Relaxed structures: NiSb2 with Cu on 2 of 8 Ni sites and Bi on 3 of 16 Sb sites

The cell and atoms relaxed within their starting symmetry. The learned potential PET-MAD chose the sites of any additives.

The crystal (Bi3Cu2Ni6Sb13), relaxed in r2SCAN:
24
Lattice="8.2616 0.0095 -0.0001 -1.6057 8.169 -0.0004 -3.328 -4.0896 7.8733" pbc="T T T"
Sb 5.828 3.538 0.016
Ni 4.114 -0.092 1.898
Bi 0.173 1.741 1.914
Bi 3.149 2.339 1.915
Ni -0.822 4.17 1.943
Sb 3.579 5.815 1.883
Sb -1.859 6.455 1.886
Sb 2.605 -0.617 3.934
Bi 5.723 0.587 3.935
Sb -2.36 3.579 3.932
Sb 0.767 4.667 3.934
Cu 0.076 -0.079 4.001
Cu 3.345 4.157 4.002
Sb 0.243 1.764 5.942
Sb 3.076 2.312 5.945
Ni -0.804 4.091 5.922
Sb 5.175 -2.307 6.02
Sb -0.246 -1.763 6.014
Ni 4.097 -0.014 5.968
Ni 0.007 0.045 7.829
Sb -2.448 3.508 7.842
Ni 3.296 4.043 7.812
Sb 2.404 -3.535 7.864
Sb -2.515 0.569 7.87
